Relaxed structures from a DFT study of an O vacancy in amorphous InGaZnO4 (cooled at 3 K/ps)

They can include metastable forms and reference structures, such as a clean host or a free molecule. Learned potentials proposed many of the starting structures, and made any amorphous part.

A periodic cell (Ga24In24O95Zn24), relaxed in HSE06:
167
Lattice="12.8984 0 0 0 12.8984 0 0 0 12.8984" pbc="T T T"
O 9.593 11.923 0.115
Zn 3.344 6.616 0.219
O 11.352 1.377 0.35
O 1.482 2.908 0.273
Zn 5.871 8.141 0.28
Ga 7.744 12.081 0.299
O 4.705 2.235 0.414
O 7.724 4.207 0.376
Zn 8.055 6.222 0.42
O 12.677 7.125 0.382
O 11.586 4.034 0.585
O 5.726 12.158 0.58
Ga 10.944 7.698 0.826
O 7.772 0.951 1.032
O 9.777 6.377 1.087
Zn 5.863 4.673 1.241
O 4.848 9.5 1.182
Ga 0.897 12.21 1.329
Zn 10.56 0 1.54
In 12.753 2.417 1.531
O 3.965 5.052 1.532
O 7.608 10.592 1.486
In 3.133 3.104 1.645
O 6.512 6.747 1.554
O 12.072 11.594 1.623
O 2.658 7.65 1.7
In 5.769 1.057 1.832
O 0.986 5.17 1.847
In 8.404 2.733 1.866
O 2.353 11.343 1.997
Zn 10.823 5.02 2.126
Zn 3.063 9.514 2.09
Ga 5.879 10.637 2.138
O 10.713 8.908 2.212
O 0.835 0.815 2.426
In 0.689 7.257 2.359
Zn 9 9.811 2.416
O 6.482 3.098 2.623
O 3.96 1.509 2.879
Zn 3.475 6.337 2.991
O 10.141 1.242 3.107
O 9.466 3.964 3.089
O 11.71 6.527 3.101
O 5.291 12.084 3.143
Zn 3.335 12.536 3.109
O 0.54 9.155 3.249
O 12.202 3.471 3.259
In 11.781 10.418 3.296
O 2.102 3.282 3.512
In 6.742 7.537 3.466
Ga 0.814 4.573 3.64
O 8.735 8.348 3.818
O 6.158 9.52 3.75
O 9.794 11.175 3.762
O 7.16 0.922 3.917
Ga 10.501 7.589 3.976
O 1.757 6.226 4.053
O 3.261 9.578 4.129
Zn 8.911 0.057 4.201
Ga 11.05 2.429 4.241
O 4.784 6.907 4.233
Zn 0.721 0.317 4.271
Ga 6.356 2.583 4.49
O 7.143 5.841 4.569
In 3.377 2.272 4.826
O 4.9 3.77 4.762
Ga 6.063 12.508 4.819
In 8.799 4.754 4.932
O 12.78 11.472 4.904
O 2.564 0.151 4.96
Ga 4.831 9.64 5.033
In 1.433 9.75 5.004
Ga 5.422 5.475 5.168
O 11.064 9.018 5.152
O 12.361 1.437 5.305
O 10.155 6.321 5.37
In 9.021 9.943 5.377
O 7.604 11.596 5.466
O 5.265 1.237 5.614
O 10.398 3.452 5.658
O 0.272 4.814 5.67
O 4.861 11.387 5.742
O 7.514 3.257 5.784
Ga 1.397 6.343 5.845
O 9.565 0.589 6.086
O 0.696 8.041 6.153
In 11.447 12.531 6.221
Zn 0.558 2.822 6.386
Zn 11.356 5.065 6.374
Ga 3.296 12.088 6.395
O 2.458 2.901 6.559
O 5.158 8.814 6.641
Zn 9.113 2.348 6.66
O 8.072 8.658 6.687
Ga 11.973 8.715 6.766
O 2.222 10.615 6.767
O 2.812 6.161 6.924
Zn 9.128 7.124 6.948
O 5.381 5.57 7.003
O 10.093 10.988 7.062
O 8.565 5.379 7.404
In 8.231 12.244 7.351
Ga 5.239 1.308 7.514
Ga 6.653 9.102 7.741
O 3.777 0.222 7.825
In 6.809 4.224 7.756
In 3.382 4.274 7.835
In 4.323 7.3 7.815
O 10.828 7.769 7.796
O 6.882 0.773 8.088
O 12.582 2.631 8.106
O 5.089 3.041 8.088
O 12.693 9.787 8.122
O 12.107 12.594 8.15
O 8.592 2.939 8.38
O 11.425 5.122 8.404
Ga 1.655 9.898 8.395
O 7.111 10.714 8.464
O 1.565 4.776 8.887
O 5.983 7.935 9.003
O 2.734 8.427 9.034
In 11.065 10.962 9.019
Ga 12.605 1.122 9.153
Ga 12.825 4.093 9.168
In 9.287 4.746 9.316
Ga 11.408 6.835 9.253
O 9.006 12.558 9.401
O 4.029 5.782 9.486
Zn 2.956 12.875 9.566
O 2.206 11.046 9.706
In 8.088 1.503 9.767
In 1.999 6.577 9.826
O 7.189 4.944 9.875
O 1.33 0.977 9.958
Ga 8.028 11.059 10.012
O 0.04 7.273 10.097
O 9.907 6.518 10.232
O 9.455 9.928 10.231
O 11.373 1.382 10.486
In 5.939 6.584 10.596
O 3.413 2.737 10.834
O 11.918 11.249 10.928
O 4.379 0.097 10.966
O 6.571 2.176 11.027
O 9.066 3.282 10.964
O 12.472 4.119 10.955
Zn 9.148 8.091 11.071
In 3.535 9.513 11.104
Zn 3.772 4.55 11.155
Zn 1.01 11.162 11.263
Ga 4.814 1.791 11.532
Ga 7.149 3.886 11.507
O 7.069 11.534 11.46
Zn 1.779 1.86 11.571
Zn 12.893 8.349 11.746
Zn 11.965 0.124 11.843
In 10.918 2.946 11.809
O 2.208 5.723 11.776
O 4.463 7.652 11.82
Ga 5.153 11.522 11.801
O 5.544 4.906 11.946
O 7.445 7.522 11.888
O 1.581 9.394 11.87
Zn 10.447 10.541 12.065
O 10.81 8.664 12.155
O 0.975 12.722 12.462
In 0.442 5.026 12.732

A periodic cell (Ga24In24O95Zn24), relaxed in r2SCAN:
167
Lattice="12.8984 0 0 0 12.8984 0 0 0 12.8984" pbc="T T T"
O 9.699 11.957 0.114
Zn 3.387 6.588 0.211
O 1.449 2.89 0.269
Ga 7.863 12.203 0.318
O 11.337 1.377 0.384
O 4.792 2.388 0.448
O 7.636 4.298 0.416
O 12.647 7.086 0.358
O 11.556 4.046 0.616
O 5.845 12.273 0.557
Zn 7.767 6.43 0.787
Ga 10.895 7.651 0.796
O 9.669 6.353 0.94
O 7.871 1.032 1.058
Zn 5.714 4.268 1.064
O 4.87 9.5 1.206
Ga 0.922 12.229 1.323
O 7.647 10.629 1.409
O 3.984 5.054 1.524
Zn 10.591 0.005 1.625
In 12.724 2.427 1.569
O 12.105 11.618 1.625
In 3.055 3.112 1.679
O 2.659 7.638 1.663
In 5.826 1.066 1.882
In 8.443 2.828 1.87
O 1.015 5.134 1.854
O 2.377 11.334 1.962
Zn 10.732 5.07 2.079
O 10.72 8.941 2.103
Zn 3.072 9.499 2.055
Ga 5.952 10.568 2.181
In 0.68 7.247 2.318
O 0.889 0.838 2.428
Zn 8.991 9.763 2.367
O 6.497 3.063 2.654
O 3.953 1.49 2.852
Zn 3.461 6.35 2.982
O 11.667 6.535 3.04
O 10.169 1.262 3.141
O 9.476 4.022 3.138
In 6.784 7.407 3.097
O 5.319 12.053 3.112
Zn 3.363 12.503 3.088
O 0.559 9.145 3.205
O 12.204 3.479 3.302
In 11.778 10.393 3.269
O 2.11 3.295 3.569
Ga 0.804 4.577 3.67
O 6.251 9.446 3.727
O 9.79 11.182 3.707
O 8.791 8.338 3.811
O 7.16 0.89 3.92
Ga 10.507 7.565 4.01
O 1.736 6.253 4.051
O 3.293 9.536 4.094
Zn 8.924 0.048 4.184
O 4.818 6.913 4.158
Zn 0.751 0.305 4.263
Ga 11.069 2.43 4.295
Ga 6.376 2.558 4.527
O 7.172 5.885 4.562
In 3.397 2.236 4.836
O 4.92 3.752 4.78
Ga 6.067 12.463 4.812
O 2.6 0.113 4.943
O 12.814 11.459 4.872
In 8.793 4.77 5.011
Ga 4.889 9.53 4.976
In 1.452 9.736 4.97
Ga 5.46 5.489 5.117
O 11.1 9.028 5.121
O 12.395 1.419 5.318
In 8.993 9.902 5.326
O 10.199 6.326 5.418
O 7.616 11.572 5.442
O 5.279 1.195 5.636
O 10.409 3.445 5.71
O 0.284 4.803 5.689
O 4.882 11.312 5.703
O 7.531 3.211 5.826
Ga 1.374 6.362 5.848
O 9.581 0.583 6.066
O 0.692 8.062 6.177
In 11.465 12.495 6.201
Zn 0.56 2.791 6.41
Zn 11.377 5.058 6.4
Ga 3.339 12.039 6.373
O 2.456 2.829 6.582
O 5.162 8.792 6.639
Zn 9.145 2.319 6.716
O 8.083 8.667 6.731
Ga 11.948 8.745 6.768
O 2.217 10.608 6.756
O 2.78 6.147 6.934
O 5.361 5.514 6.971
Zn 9.106 7.118 6.971
O 10.115 10.939 7.015
In 8.255 12.221 7.318
O 8.562 5.347 7.381
Ga 5.261 1.26 7.542
O 3.808 0.148 7.834
In 3.389 4.239 7.806
In 6.801 4.182 7.771
In 4.339 7.252 7.776
O 10.8 7.798 7.803
Ga 6.646 9.098 7.765
O 6.895 0.717 8.142
O 12.514 2.602 8.102
O 5.086 2.988 8.13
O 12.664 9.801 8.143
O 12.13 12.566 8.14
O 8.59 2.888 8.433
O 11.4 5.129 8.42
Ga 1.609 9.906 8.356
O 7.089 10.727 8.478
O 1.532 4.694 8.852
O 5.975 7.888 8.992
O 2.666 8.389 8.973
In 11 10.994 9.027
Ga 12.563 1.096 9.165
Ga 12.779 4.057 9.171
In 9.298 4.716 9.318
Ga 11.364 6.861 9.265
O 9.136 12.503 9.299
O 3.995 5.744 9.45
Zn 2.937 12.878 9.544
O 2.271 10.98 9.732
In 8.095 1.41 9.839
In 1.941 6.503 9.76
O 1.305 0.923 9.943
O 7.202 4.965 9.876
Ga 8.037 11.094 9.999
O 0.018 7.268 10.088
O 9.849 6.527 10.224
O 9.377 9.904 10.315
O 11.33 1.353 10.507
In 5.904 6.557 10.605
O 3.314 2.742 10.867
In 3.32 9.307 10.883
O 11.895 11.234 10.936
O 4.31 0.197 10.995
O 6.548 2.218 11.025
O 9.037 3.268 11.015
O 12.437 4.106 10.958
Zn 3.689 4.56 11.127
Zn 9.07 8.041 11.141
O 5.162 10.158 11.233
Zn 0.975 11.205 11.249
O 7.292 12.098 11.332
Ga 4.788 1.917 11.538
Ga 7.187 3.919 11.507
Zn 1.717 1.76 11.608
O 4.349 7.611 11.737
Zn 12.846 8.344 11.736
Ga 5.423 11.864 11.721
In 10.899 2.935 11.842
O 2.174 5.731 11.758
Zn 11.842 0.073 11.897
O 5.482 4.862 11.895
O 1.504 9.433 11.893
O 7.321 7.604 11.976
O 10.806 8.618 12.106
Zn 10.433 10.483 12.101
O 0.955 12.761 12.449
Zn 5.802 8.765 12.609
In 0.43 5.012 12.729

A periodic cell (Ga24In24O95Zn24), relaxed in HSE06:
167
Lattice="12.8984 0 0 0 12.8984 0 0 0 12.8984" pbc="T T T"
O 9.691 11.95 0.144
Zn 3.357 6.597 0.203
O 1.453 2.884 0.287
Ga 7.861 12.201 0.339
O 11.341 1.393 0.379
O 4.798 2.38 0.447
O 7.613 4.302 0.396
O 12.643 7.093 0.365
O 11.563 4.044 0.601
O 5.84 12.291 0.567
Zn 7.766 6.473 0.776
Ga 10.897 7.675 0.813
O 9.666 6.377 0.893
Zn 5.688 4.265 1.026
O 7.871 1.037 1.079
O 4.868 9.512 1.217
Ga 0.923 12.233 1.344
O 7.637 10.648 1.444
O 3.959 5.038 1.5
Zn 10.605 0.017 1.623
In 12.72 2.431 1.563
In 3.059 3.095 1.671
O 2.638 7.636 1.669
O 12.113 11.623 1.654
In 8.393 2.86 1.83
In 5.824 1.062 1.887
O 0.984 5.148 1.855
Zn 10.709 5.089 2.032
O 2.364 11.332 1.993
O 10.706 8.98 2.093
Zn 3.079 9.495 2.073
Ga 5.95 10.562 2.204
In 0.664 7.249 2.325
O 0.873 0.846 2.437
Zn 8.981 9.784 2.405
O 6.481 3.048 2.653
O 3.953 1.488 2.843
Zn 3.442 6.329 2.97
O 11.621 6.572 2.997
O 9.457 4.024 3.076
In 6.773 7.406 3.106
O 5.326 12.053 3.125
Zn 3.372 12.5 3.099
O 10.221 1.221 3.184
O 0.533 9.131 3.233
O 12.221 3.457 3.307
In 11.77 10.394 3.279
O 2.137 3.314 3.556
Ga 0.809 4.567 3.662
O 6.228 9.433 3.74
O 8.79 8.353 3.837
O 9.794 11.17 3.757
O 7.169 0.883 3.938
O 1.716 6.245 4.047
Ga 10.492 7.57 4.025
O 4.822 6.87 4.126
O 3.283 9.524 4.118
Zn 8.939 0.054 4.206
Zn 0.746 0.292 4.271
Ga 11.113 2.394 4.309
Ga 6.382 2.546 4.526
O 7.185 5.884 4.559
In 3.407 2.244 4.82
O 4.935 3.739 4.782
Ga 6.076 12.461 4.822
O 2.6 0.127 4.945
O 12.798 11.453 4.886
In 8.802 4.752 4.951
Ga 4.88 9.546 4.994
In 1.445 9.731 4.974
Ga 5.474 5.475 5.104
O 11.097 9.014 5.143
O 12.413 1.407 5.351
O 10.188 6.299 5.398
In 9.002 9.904 5.358
O 7.611 11.563 5.472
O 5.278 1.194 5.629
O 10.403 3.436 5.675
O 0.28 4.806 5.692
O 4.871 11.321 5.704
O 7.539 3.228 5.804
Ga 1.377 6.356 5.844
O 9.585 0.575 6.099
O 0.704 8.059 6.177
In 11.462 12.488 6.218
Zn 0.586 2.793 6.426
Zn 11.364 5.04 6.401
Ga 3.331 12.05 6.371
O 2.483 2.848 6.562
O 5.164 8.795 6.648
Zn 9.139 2.331 6.7
O 2.206 10.619 6.75
O 8.093 8.669 6.753
Ga 11.963 8.729 6.772
O 2.794 6.149 6.914
O 5.369 5.522 6.955
Zn 9.108 7.106 6.954
O 10.112 10.948 7.044
In 8.251 12.221 7.334
O 8.565 5.344 7.39
Ga 5.254 1.275 7.528
In 6.807 4.2 7.75
O 3.805 0.163 7.825
In 3.398 4.254 7.787
In 4.344 7.248 7.766
O 10.83 7.749 7.779
Ga 6.648 9.097 7.775
O 6.883 0.72 8.126
O 12.56 2.594 8.121
O 5.096 3.007 8.104
O 12.666 9.795 8.142
O 12.12 12.567 8.15
Ga 1.612 9.905 8.349
O 8.578 2.902 8.42
O 11.396 5.099 8.43
O 7.102 10.718 8.495
O 1.536 4.705 8.834
O 5.964 7.88 8.987
O 2.657 8.381 8.969
In 11.012 10.99 9.032
Ga 12.588 1.087 9.171
Ga 12.793 4.056 9.179
In 9.284 4.725 9.314
Ga 11.368 6.834 9.256
O 9.103 12.54 9.315
O 3.985 5.747 9.432
Zn 2.959 12.863 9.547
O 2.274 10.97 9.724
In 8.072 1.437 9.801
In 1.94 6.499 9.753
O 7.196 4.973 9.868
O 1.319 0.894 9.961
Ga 8.05 11.104 10.008
O 0.018 7.247 10.078
O 9.848 6.531 10.204
O 9.405 9.927 10.299
O 11.37 1.37 10.514
In 5.9 6.563 10.602
O 3.329 2.734 10.882
In 3.304 9.295 10.869
O 11.899 11.252 10.932
O 4.334 0.196 10.997
O 6.562 2.22 11.021
O 9.054 3.29 11.002
O 12.456 4.109 10.964
Zn 3.683 4.56 11.107
Zn 9.088 8.043 11.141
Zn 0.979 11.202 11.248
O 5.113 10.16 11.251
O 7.285 12.031 11.372
Ga 4.804 1.911 11.54
Ga 7.189 3.929 11.487
Zn 1.737 1.753 11.618
O 2.161 5.728 11.747
O 4.337 7.606 11.725
Zn 12.837 8.326 11.728
Ga 5.42 11.852 11.743
In 10.911 2.943 11.827
Zn 11.874 0.092 11.899
O 5.478 4.863 11.867
O 1.496 9.42 11.863
O 7.311 7.62 11.953
O 10.804 8.63 12.115
Zn 10.444 10.502 12.098
O 0.966 12.747 12.469
Zn 5.775 8.768 12.604
In 0.426 5.021 12.736
